Relaxed structures from a DFT study of PhSH adsorbed on bare α-MoO3(010)

They can include metastable forms and reference structures, such as a clean host or a free molecule. Learned potentials proposed many of the starting structures, and made any amorphous part.

A slab (C6H6Mo18O54S), relaxed in r2SCAN+rVV10 with the first 27 atoms held:
85
Lattice="11.0355 0 0 0 11.7096 0 0 0 27" pbc="T T F"
O 2.753 3.767 5
O 6.432 3.767 5
O 10.111 3.767 5
O 2.753 7.671 5
O 6.432 7.671 5
O 10.111 7.671 5
O 2.753 11.574 5
O 6.432 11.574 5
O 10.111 11.574 5
Mo 2.754 3.602 6.657
Mo 6.432 3.602 6.657
Mo 10.111 3.602 6.657
Mo 2.754 7.505 6.657
Mo 6.432 7.505 6.657
Mo 10.111 7.505 6.657
Mo 2.754 11.409 6.657
Mo 6.432 11.409 6.657
Mo 10.111 11.409 6.657
O 2.754 1.868 6.876
O 6.432 1.868 6.876
O 10.111 1.868 6.876
O 2.754 5.771 6.876
O 6.432 5.771 6.876
O 10.111 5.771 6.876
O 2.754 9.674 6.876
O 6.432 9.674 6.876
O 10.111 9.674 6.876
O 0.913 0 7.196
O 0.914 3.895 7.199
O 4.592 3.899 7.196
O 8.272 3.896 7.196
O 0.915 7.801 7.192
O 4.593 7.801 7.195
O 8.271 7.803 7.192
O 4.595 11.706 7.188
O 8.273 11.708 7.197
O 2.761 0 9.001
O 10.11 0 9.035
O 2.75 3.901 9.035
O 6.431 3.9 9.029
O 10.108 3.9 9.04
O 2.755 7.798 9.028
O 6.431 7.803 9.03
O 10.11 7.801 9.021
O 6.433 11.708 9.027
O 4.594 2.025 9.343
O 0.913 5.924 9.33
O 8.272 5.931 9.326
O 0.918 9.822 9.316
O 4.592 9.83 9.344
O 8.271 9.829 9.34
O 0.917 2.03 9.387
O 8.268 2.028 9.378
O 4.593 5.925 9.354
Mo 0.923 0.282 9.55
Mo 4.594 0.286 9.562
Mo 8.273 0.285 9.574
Mo 0.912 4.189 9.574
Mo 4.59 4.185 9.57
Mo 8.265 4.196 9.568
Mo 0.914 8.091 9.557
Mo 4.592 8.092 9.567
Mo 8.272 8.092 9.561
O 0.985 0.057 11.199
O 4.583 0.125 11.223
O 8.256 0.094 11.231
O 4.586 4.019 11.23
O 0.916 4.069 11.242
O 8.25 4.072 11.234
O 0.905 7.94 11.22
O 4.59 7.936 11.228
O 8.282 7.929 11.222
H 10.388 3.428 13.114
S 9.683 2.298 13.284
H 1.54 2.763 13.519
C 0.001 1.261 13.676
C 1.323 1.719 13.708
H 9.736 11.265 13.885
C 10.76 11.619 13.917
C 2.352 0.825 13.954
H 3.375 1.181 13.96
C 0.763 10.738 14.168
C 2.08 11.188 14.178
H 0.545 9.691 14.34
H 2.891 10.493 14.357

A slab (C6H6Mo18O54S), relaxed in r2SCAN+rVV10 with the first 27 atoms held:
85
Lattice="11.0355 0 0 0 11.7096 0 0 0 27" pbc="T T F"
O 2.753 3.767 5
O 6.432 3.767 5
O 10.111 3.767 5
O 2.753 7.671 5
O 6.432 7.671 5
O 10.111 7.671 5
O 2.753 11.574 5
O 6.432 11.574 5
O 10.111 11.574 5
Mo 2.754 3.602 6.657
Mo 6.432 3.602 6.657
Mo 10.111 3.602 6.657
Mo 2.754 7.505 6.657
Mo 6.432 7.505 6.657
Mo 10.111 7.505 6.657
Mo 2.754 11.409 6.657
Mo 6.432 11.409 6.657
Mo 10.111 11.409 6.657
O 2.754 1.868 6.876
O 6.432 1.868 6.876
O 10.111 1.868 6.876
O 2.754 5.771 6.876
O 6.432 5.771 6.876
O 10.111 5.771 6.876
O 2.754 9.674 6.876
O 6.432 9.674 6.876
O 10.111 9.674 6.876
O 0.915 3.897 7.191
O 4.594 3.9 7.195
O 8.271 3.898 7.195
O 0.916 7.805 7.197
O 4.591 7.803 7.199
O 8.269 7.802 7.188
O 0.917 11.702 7.198
O 4.591 11.706 7.199
O 8.273 11.706 7.191
O 10.11 -0.001 9.025
O 2.757 3.899 9.026
O 6.432 3.903 9.033
O 10.109 3.896 9.029
O 2.755 7.806 9.037
O 6.43 7.802 9.029
O 10.102 7.805 8.999
O 6.437 11.707 9.011
O 2.758 11.705 9.059
O 0.917 2.023 9.334
O 4.594 2.028 9.347
O 0.912 5.918 9.314
O 4.592 5.93 9.349
O 8.272 5.928 9.344
O 8.268 9.83 9.337
O 8.269 2.025 9.352
O 0.91 9.837 9.387
O 4.599 9.83 9.352
Mo 0.904 8.088 9.549
Mo 0.912 0.287 9.58
Mo 4.604 0.291 9.565
Mo 8.273 0.285 9.562
Mo 0.916 4.186 9.561
Mo 4.593 4.192 9.568
Mo 8.273 4.19 9.568
Mo 4.591 8.094 9.57
Mo 8.27 8.093 9.56
O 4.67 0.13 11.227
O 8.27 0.112 11.222
O 0.862 0.166 11.243
O 0.922 4.043 11.223
O 4.586 4.033 11.229
O 8.275 4.035 11.229
O 0.839 7.862 11.197
O 4.607 7.932 11.235
O 8.279 7.935 11.222
H 4.065 9.532 13.194
S 2.978 10.32 13.234
H 0.198 10.485 13.587
C 1.825 9.073 13.656
C 0.479 9.451 13.748
H 3.23 7.442 13.78
C 2.19 7.738 13.857
C 10.55 8.494 14.014
C 1.214 6.792 14.128
H 9.509 8.787 14.065
C 10.91 7.161 14.199
H 1.501 5.757 14.268
H 10.15 6.415 14.393

A slab (C6H6Mo18O54S), relaxed in r2SCAN+rVV10 with the first 27 atoms held:
85
Lattice="11.0355 0 0 0 11.7096 0 0 0 27" pbc="T T F"
O 2.753 3.767 5
O 6.432 3.767 5
O 10.111 3.767 5
O 2.753 7.671 5
O 6.432 7.671 5
O 10.111 7.671 5
O 2.753 11.574 5
O 6.432 11.574 5
O 10.111 11.574 5
Mo 2.754 3.602 6.657
Mo 6.432 3.602 6.657
Mo 10.111 3.602 6.657
Mo 2.754 7.505 6.657
Mo 6.432 7.505 6.657
Mo 10.111 7.505 6.657
Mo 2.754 11.409 6.657
Mo 6.432 11.409 6.657
Mo 10.111 11.409 6.657
O 2.754 1.868 6.876
O 6.432 1.868 6.876
O 10.111 1.868 6.876
O 2.754 5.771 6.876
O 6.432 5.771 6.876
O 10.111 5.771 6.876
O 2.754 9.674 6.876
O 6.432 9.674 6.876
O 10.111 9.674 6.876
O 4.591 0 7.196
O 0.916 3.899 7.199
O 4.59 3.896 7.198
O 8.271 3.899 7.191
O 0.914 7.802 7.195
O 4.593 7.8 7.192
O 8.272 7.801 7.195
O 0.916 11.707 7.199
O 8.274 11.706 7.188
O 2.752 0 9.038
O 6.433 3.902 9.026
O 10.107 3.9 9.012
O 2.751 7.801 9.026
O 6.434 7.799 9.03
O 10.111 7.805 9.033
O 6.441 11.708 9
O 10.112 11.705 9.026
O 2.749 3.898 9.058
O 8.275 2.023 9.338
O 0.914 5.931 9.349
O 4.591 5.925 9.338
O 0.915 9.833 9.346
O 4.596 9.821 9.314
O 8.271 9.831 9.343
O 0.908 2.023 9.352
O 4.597 2.029 9.384
O 8.274 5.928 9.352
Mo 4.603 0.281 9.549
Mo 0.915 0.286 9.568
Mo 8.272 0.286 9.56
Mo 0.904 4.194 9.565
Mo 4.595 4.188 9.582
Mo 8.27 4.189 9.562
Mo 0.915 8.095 9.568
Mo 4.592 8.089 9.562
Mo 8.27 8.093 9.568
O 0.892 0.123 11.233
O 4.667 0.057 11.198
O 8.264 0.128 11.222
O 0.841 4.032 11.227
O 8.275 4.016 11.222
O 4.643 4.063 11.244
O 0.923 7.938 11.228
O 4.585 7.948 11.225
O 8.268 7.938 11.229
H 1.395 1.722 13.162
S 2.502 2.478 13.247
C 3.61 1.189 13.663
H 5.272 2.561 13.691
H 2.163 11.3 13.687
C 4.96 1.529 13.809
C 3.207 11.566 13.806
C 5.893 0.54 14.072
C 4.151 10.588 14.073
H 6.939 0.806 14.166
H 3.835 9.556 14.169
C 5.496 10.921 14.199
H 6.231 10.15 14.391
